Relaxed structures from a DFT study of the gas-phase ligand exchange Rh(CH2CHCH2)3 + SiH2Cl2 → RhH(CH2CHCH2)2 + SiHCl2CH2CHCH2

They can include metastable forms and fragments. Learned potentials proposed many of the starting structures.

The products' complex (9 C, 2 Cl, 17 H, 1 Rh and 1 Si atoms, singlet), relaxed in ωB97X-D3(BJ):
30
pbc="F F F"
Rh 0.502 0.741 0.342
C -1.21 -2.885 -1.775
H -0.859 -3.907 -1.601
H -0.912 -2.406 -2.714
C -1.975 -2.251 -0.883
H -2.253 -2.768 0.045
C -2.487 -0.852 -1.027
H -3.579 -0.824 -0.868
H -2.283 -0.459 -2.037
C 0.587 -1.349 0.972
H 0.8 -2.104 0.213
H -0.287 -1.554 1.597
C 1.676 -0.623 1.527
H 2.675 -0.767 1.104
C 1.443 0.485 2.361
H 2.284 1.117 2.658
H 0.584 0.489 3.036
C 0.869 2.825 -0.273
H 0.783 3.61 0.482
H 0.239 2.949 -1.157
C 2.067 2.082 -0.34
H 2.824 2.243 0.435
C 2.146 0.913 -1.137
H 3.032 0.278 -1.048
H 1.654 0.886 -2.111
Cl -2.825 2.13 -0.273
Si -1.796 0.393 0.2
H -0.358 0.626 -1.009
H -0.677 1.279 1.295
Cl -2.663 -0.296 1.987
